Relaxed structures: amorphous Zr61La24Hf15 oxide

A learned potential made each cell by melting and quenching, and DFT then relaxed it at 0 K.

A cell of the glass, with its volume free (Hf5La8O64Zr21), relaxed in r2SCAN+rVV10:
98
Lattice="10.9674 0 0 0 10.9674 0 0 0 10.9674" pbc="T T T"
O 10.451 6.316 0
Zr 0.322 8.105 0.043
La 8.133 6.235 0.149
Zr 8.619 10.335 0.253
O 4.6 3.924 0.523
Hf 0.871 1.008 0.55
O 2.454 5.697 0.592
O 5.846 1.851 0.899
O 6.826 10.202 1.123
O 10.82 2.642 1.216
O 7.326 4.146 1.217
Zr 5.554 8.624 1.257
O 2.684 1.54 1.429
O 10.011 9.181 1.392
O 6.569 6.945 1.691
Zr 8.833 2.684 1.818
O 1.31 7.855 1.843
O 8.787 0.734 1.863
O 4.245 10.152 2.242
Zr 5.476 3.663 2.323
O 0.839 0.155 2.479
O 4.056 7.507 2.477
Zr 2.504 6.161 2.551
O 0.785 5.018 2.659
O 8.821 5.981 3.007
La 6.404 0.298 3.124
Zr 2.879 0.434 3.112
O 3.881 4.713 3.142
Hf 0.346 9.163 3.054
O 7.186 2.54 3.244
O 4.486 2.046 3.355
O 6.175 8.857 3.418
Zr 7.104 6.87 3.702
O 9.554 3.261 3.862
O 6.27 4.954 3.942
Zr 10.424 5.274 4.012
O 2.179 9.532 4.019
Zr 4.17 8.654 4.089
O 0.006 7.42 4.31
O 10.048 10.046 4.426
O 2.904 6.558 4.749
O 4.261 10.853 4.751
O 2.006 1.194 4.987
La 10.586 1.283 5.003
Hf 4.472 5.229 5.098
O 5.44 7.152 5.135
Zr 7.612 3.078 5.199
O 8.16 7.755 5.165
Hf 4.453 2.076 5.394
O 6.398 1.356 5.535
Zr 9.864 8.459 5.747
O 3.292 3.708 5.805
O 0.243 4.608 5.858
O 5.819 3.688 6.104
O 3.663 8.775 6.144
O 8.288 4.839 6.23
Zr 2.593 10.492 6.188
O 8.901 2.077 6.438
O 0.866 9.305 6.522
O 3.761 1.173 7.027
La 1.862 6.988 6.969
Hf 5.26 7.814 7.093
O 10.443 6.984 7.173
O 4.853 5.765 7.26
O 9.35 9.681 7.34
Zr 9.937 5.071 7.43
O 0.081 1.01 7.5
La 1.927 2.878 7.681
O 6.157 9.543 7.664
Zr 6.804 4.997 7.764
O 7.056 7.136 7.832
La 5.947 0.858 8.021
O 2.264 10.498 8.219
O 7.381 2.916 8.419
O 3.76 7.822 8.43
Zr 0.202 10.078 8.443
O 10.596 3.471 8.628
O 2.006 5.055 8.611
Zr 7.892 8.91 8.564
Zr 9.315 1.884 8.665
O 8.599 5.347 8.879
O 4.902 2.641 9.246
O 1.296 8.203 9.205
O 7.894 0.063 9.287
Zr 3.135 9.395 9.733
O 6.246 5.139 9.753
O 9.805 9.041 9.778
La 3.979 5.816 9.876
O 4.396 0.011 9.985
O 10.381 0.604 10.052
O 1.959 2.218 10.104
Zr 6.627 3.22 10.417
O 7.426 8.45 10.474
O 8.594 2.552 10.639
Zr 3.988 1.803 10.843
La 0.744 4.383 10.846
O 4.225 8.089 10.856
O 1.526 10.083 10.868

A cell of the glass, with its volume free (Hf5La8O64Zr21), relaxed in r2SCAN+rVV10:
98
Lattice="10.9135 0 0 0 10.9135 0 0 0 10.9135" pbc="T T T"
O 6.697 9.702 0.047
O 2.199 7.967 0.073
O 8.53 1.16 0.225
O 7.738 3.667 0.231
Zr 1.637 5.826 0.473
O 5.948 6.536 0.538
Zr 4.207 7.768 0.48
O 4.029 9.9 0.451
O 5.019 3.828 0.665
O 10.577 6.566 0.708
La 1.677 10.483 0.793
Zr 9.518 4.668 0.904
O 5.795 1.223 1.033
O 10.104 9.598 1.086
O 3.402 6.036 1.335
Zr 7.527 2.157 1.702
O 0.638 4.407 1.678
Hf 4.103 2.311 1.902
O 9.429 2.96 2.236
O 2.122 1.737 2.272
O 4.449 8.11 2.525
La 5.878 10.003 2.504
O 8.707 5.536 2.573
La 9.416 7.831 2.601
La 5.42 5.606 2.718
O 7.679 0.592 2.995
Zr 0.467 2.823 2.965
O 6.84 3.589 3.033
O 4.485 0.893 3.285
O 7.127 7.929 3.265
O 3.914 3.727 3.39
O 1.876 10.145 3.531
O 10.758 1.068 3.982
O 0.404 8.003 3.958
Hf 8.415 4.191 4.189
O 2.242 5.844 4.364
La 3.003 8.048 4.351
O 9.117 9.517 4.396
Zr 2.854 0.774 4.497
O 10.525 4.051 4.47
O 1.708 2.624 4.782
Zr 0.15 10.001 4.779
Zr 8.104 0.398 4.959
O 8.747 2.33 5.019
O 6.426 9.979 4.964
Zr 2.905 4.235 5.184
O 5.392 6.668 5.152
O 8.51 6.155 5.279
Zr 7.002 7.96 5.262
O 3.706 10.01 5.403
La 0.172 6.33 5.689
O 7.057 4.134 5.828
Zr 10.664 2.288 5.908
O 1.417 0.46 6.113
O 9.735 0.268 6.324
O 4.081 1.572 6.253
O 6.714 1.225 6.412
O 4.467 4.458 6.439
O 0.397 8.834 6.499
O 1.401 4.568 6.664
Zr 5.2 10.631 6.659
O 2.961 7.099 6.831
O 5.511 8.456 6.93
Zr 5.774 2.92 7.003
O 8.018 8.748 6.955
O 9.67 3.82 7.105
Hf 8.196 5.2 7.18
Zr 4.745 6.405 7.249
O 9.738 6.467 7.696
Zr 9.727 9.489 7.683
Zr 2.204 1.011 7.916
O 0.339 2.115 7.951
O 6.788 6.436 8.13
O 2.733 2.908 8.284
O 3.779 10.59 8.292
O 7.197 3.829 8.39
O 6.29 10.468 8.533
Zr 1.001 4.071 8.599
La 2.263 8.545 8.558
Zr 6.611 8.487 8.754
O 5.313 2.072 8.929
O 9.347 0.034 9.005
O 4.783 5.001 9.007
La 8.938 2.314 9.084
O 0.044 8.698 9.141
O 1.078 6.138 9.287
O 4.654 7.818 9.305
O 8.538 8.471 9.475
O 1.511 10.877 9.48
Zr 10.073 6.967 9.612
Hf 3.948 3.357 9.874
O 10.366 3.924 9.996
Zr 5.118 0.267 10.139
Zr 6.568 5.095 10.183
O 8.44 5.895 10.312
O 2.182 4.16 10.378
Hf 8.718 10.155 10.728
O 3.506 1.588 10.887

A cell of the glass, with its volume free (Hf5La8O64Zr21), relaxed in r2SCAN+rVV10:
98
Lattice="10.9076 0 0 0 10.9076 0 0 0 10.9076" pbc="T T T"
O 4.087 10.417 0.227
O 4.309 2.799 0.288
O 2.542 5.593 0.353
La 5.913 4.561 0.512
Zr 5.622 8.77 0.47
Zr 1.887 9.999 0.486
O 4.872 6.88 0.626
Zr 9.483 4.262 0.765
Zr 8.849 9.717 0.766
La 0.428 6.947 0.955
O 10.795 10.744 1.02
O 10.574 2.434 1.202
La 2.265 3.254 1.299
O 5.931 1.15 1.454
O 7.79 3.339 1.517
O 7.391 8.376 1.459
O 2.277 0.817 1.592
O 8.8 5.98 1.681
O 0.274 4.725 1.833
O 8.596 0.477 1.93
O 1.669 8.829 2.129
Zr 4.19 0.435 2.304
O 9.853 8.58 2.323
O 4.846 9.106 2.339
La 3.476 6.696 2.502
O 5.214 5.023 2.711
Zr 10.51 1.088 2.79
Zr 7.31 1.805 2.84
Hf 8.308 7.392 3.018
O 3.828 2.224 3.249
O 2.711 4.592 3.425
O 1.022 6.718 3.43
O 0.816 2.524 3.766
Hf 0.487 8.64 3.896
O 3.439 10.453 3.935
Zr 0.628 4.707 3.951
O 6.121 0.499 4.054
O 9.01 1.635 4.096
Zr 4.59 3.866 4.207
O 7.029 8.672 4.193
O 0.342 10.688 4.15
O 9.596 4.511 4.269
O 6.724 3.286 4.402
Zr 5.066 9.117 4.386
O 7.584 6.326 4.684
O 3.846 7.549 4.731
O 9.615 8.006 4.692
La 2.324 1.188 5.045
Zr 8.024 4.559 5.419
O 4.085 5.038 5.814
O 1.338 8.377 5.782
O 4.587 2.249 5.876
O 1.117 5.296 5.866
Zr 8.095 8.181 5.979
Zr 6.071 0.904 6.056
O 4.784 10.236 6.056
La 9.574 1.071 6.202
Hf 2.703 6.474 6.174
O 7.758 10.281 6.444
O 6.078 7.992 6.899
O 0.635 0.213 6.985
O 9.373 3.642 6.957
O 1.97 2.63 7.054
O 7.493 1.868 7.17
O 6.656 4.634 7.213
O 8.444 6.546 7.231
Zr 0.943 9.018 7.627
O 3.152 7.704 7.693
O 9.583 9 7.669
La 4.321 3.666 7.814
Hf 4.534 9.249 7.799
O 2.758 10.144 7.918
La 0.548 4.403 8.085
O 2.654 5.329 8.19
O 0.439 7.105 8.187
Zr 6.517 6.495 8.325
Zr 2.041 1.131 8.398
O 5.859 10.796 8.358
Zr 7.919 3.484 8.483
Zr 7.791 10.005 8.617
O 3.912 1.562 8.876
Zr 9.495 7.094 9.023
O 5.041 5.46 9.264
O 7.598 8.078 9.251
O 5.014 8.142 9.42
O 6.411 2.721 9.578
O 7.777 5.343 9.604
O 9.093 0.154 9.681
O 1.164 2.496 9.713
Zr 3.358 6.668 9.719
O 0.966 10.776 9.683
O 9.398 2.988 9.824
O 10.369 5.528 10.144
Zr 5.362 1.16 10.279
Hf 10.533 1.341 10.423
O 2.177 8.222 10.4
O 9.95 8.39 10.516
O 6.91 10.258 10.617

A cell of the glass, with its volume free (Hf5La8O64Zr21), relaxed in r2SCAN+rVV10:
98
Lattice="10.8581 0 0 0 10.8581 0 0 0 10.8581" pbc="T T T"
O 1.379 1.033 0.214
Zr 0.016 2.729 0.244
Zr 10.731 10.206 0.319
O 7.046 0.073 0.381
Zr 5.323 4.34 0.389
Zr 7.454 9.013 0.741
La 2.103 6.27 0.834
O 5.582 8.156 0.842
O 0.059 7.787 0.939
O 10.846 4.875 1.05
O 8.216 6.684 1.307
Zr 2.968 1.655 1.42
O 9.876 1.417 1.616
La 7.441 1.893 1.791
O 1.377 2.971 1.811
O 4.284 3.094 1.795
O 4.287 5.887 1.901
O 3.194 8.577 1.886
O 9.062 9.652 2.04
O 6.49 4.269 2.13
O 0.72 10.049 2.291
Hf 4.949 7.653 2.672
Hf 10.54 8.118 2.909
O 3.469 0.561 2.969
O 9.097 4.012 2.991
Zr 7.833 5.566 2.979
O 0.909 6.376 3.005
O 6.853 8.427 2.96
O 6.22 0.195 3.064
Zr 0.376 4.332 3.103
Hf 10.28 0.546 3.44
Zr 4.457 4.422 3.473
Zr 2.559 9.643 3.572
O 2.491 4.459 3.74
O 8.375 1.034 3.913
O 5.863 6.152 3.872
O 9.209 6.946 3.875
Hf 7.585 9.869 4.073
O 0.07 2.408 4.185
O 5.242 2.791 4.383
O 3.858 8.136 4.387
O 1.106 8.436 4.414
O 9.642 9.501 4.48
O 1.148 0.101 4.597
Zr 5.071 0.748 4.579
O 10.8 4.949 5.121
O 7.813 5.109 5.074
La 2.06 6.345 5.279
O 3.511 10.546 5.303
O 6.102 9.833 5.427
La 8.854 3.001 5.552
O 4.346 5.038 5.639
Hf 1.169 1.756 5.827
O 9.947 0.658 5.932
Zr 6.179 6.164 5.931
Zr 9.428 6.321 5.852
Zr 0.267 9.593 6.047
O 2.937 2.427 6.335
O 5.83 1.428 6.423
Zr 4.838 3.129 6.579
O 0.036 7.424 6.641
O 7.78 7.442 6.588
Zr 4.294 9.214 6.604
O 2.278 8.608 6.927
O 10.836 2.761 7.12
O 4.985 7.365 7.07
O 6.33 4.588 7.235
O 1.153 0.335 7.301
O 9.23 4.867 7.34
O 1.865 5.388 7.459
O 10.234 9.408 7.917
O 7.961 10.535 7.944
Zr 9.621 0.795 7.967
O 8.184 2.381 7.992
Zr 0.245 4.5 8.246
O 4.309 10.357 8.23
O 4.525 2.838 8.526
La 4.008 5.613 8.509
Zr 8.143 8.52 8.461
Zr 1.166 8.03 8.568
La 2.598 1.36 8.868
Zr 7.708 4.386 8.911
La 6.305 0.965 9.008
O 8.388 6.473 9.222
O 0.391 6.353 9.442
O 1.191 3.241 9.515
O 6.551 8.912 9.51
O 2.916 7.434 9.56
O 6.062 5.419 9.76
O 10.032 0.935 9.935
O 9.528 4.16 9.934
O 1.308 9.521 9.931
O 9.129 8.829 10.314
La 4.102 9.29 10.438
O 6.789 3.015 10.451
O 3.476 4.727 10.525
O 4.037 0.851 10.738
Zr 9.657 6.332 10.801

A cell of the glass, with its volume free (Hf5La8O64Zr21), relaxed in r2SCAN+rVV10:
98
Lattice="10.9889 0 0 0 10.9889 0 0 0 10.9889" pbc="T T T"
O 0.305 2.291 0.051
O 9.638 4.564 0.323
Zr 8.662 8.613 0.327
O 1.353 7.68 0.419
O 4.841 9.829 0.519
Zr 5.142 3.484 0.796
Zr 10.868 6.229 0.933
O 1.745 10.589 0.883
O 7.705 6.857 1.01
O 3.136 2.27 1.056
Zr 10.854 0.565 1.155
La 7.046 0.648 1.41
O 1.204 4.408 1.457
O 9.201 1.748 1.647
O 10.074 7.948 1.829
Zr 10.218 3.447 2.013
O 6.579 4.582 2.149
Zr 1.171 8.781 2.074
O 7.616 9.355 2.063
O 5.789 2.276 2.305
Zr 5.091 8.95 2.349
O 4.02 4.433 2.394
O 3.152 8.543 2.548
O 9.667 5.394 2.711
O 10.657 10.239 2.696
Hf 2.579 3.037 2.838
O 0.747 2.141 2.868
Hf 7.666 6.084 2.852
O 1.099 6.911 2.956
O 5.847 7.166 3.222
O 5.228 10.647 3.16
La 3.232 6.326 3.742
Hf 5.73 3.669 3.844
Zr 8.749 9.534 3.806
O 8.003 0.417 3.955
O 8.316 7.496 4.147
O 3.969 2.348 4.173
O 9.651 3.224 4.308
O 1.907 4.074 4.524
La 10.536 6.699 4.671
O 7.161 5.168 4.76
O 4.279 8.116 4.993
O 4.557 4.767 5.11
O 6.574 2.407 5.185
Zr 0.479 2.739 5.233
O 10.233 9.01 5.181
O 6.949 9.344 5.204
O 10.56 0.945 5.293
La 5.448 0.196 5.379
Zr 8.561 1.776 5.358
Zr 6.293 7.536 5.39
O 1.876 6.717 5.83
O 2.079 1.692 6.068
Zr 3.508 3.263 6.051
Zr 10.67 10.419 6.633
Hf 7.786 4.941 6.723
O 9.853 5.744 6.669
Zr 3.155 8.224 6.682
O 7.649 7.019 6.846
O 8.759 0.384 6.885
O 4.02 10.129 6.905
O 0.386 3.697 6.972
O 1.576 9.569 6.998
O 8.4 3.075 7.083
O 4.381 1.843 7.178
O 5.066 7.4 7.316
O 3.014 4.548 7.538
Zr 1.173 5.57 7.548
Zr 2.599 0.514 7.744
O 5.997 4.668 7.717
O 0.281 7.272 8.094
O 0.541 0.491 8.213
Zr 9.258 7.225 8.198
O 9.672 9.31 8.183
O 6.503 10.906 8.179
O 2.813 7.071 8.437
La 6.196 2.346 8.647
Zr 4.411 5.737 8.586
O 8.519 5.272 8.779
Hf 8.377 10.821 8.86
La 9.933 3.252 9.107
La 5.513 9.032 9.245
O 3.165 10.181 9.394
O 2.688 1.743 9.5
O 0.915 4.742 9.481
O 7.689 7.786 9.519
La 0.953 8.989 9.51
O 8.352 1.632 9.6
O 5.461 6.572 10.092
O 3.861 4.319 10.242
Zr 7.327 5.791 10.347
O 9.963 7.224 10.323
Zr 2.022 3.444 10.548
O 6.622 3.912 10.478
O 7.411 10.067 10.505
O 5.291 1.556 10.755
O 10.041 10.22 10.831
Zr 3.504 0.413 10.981
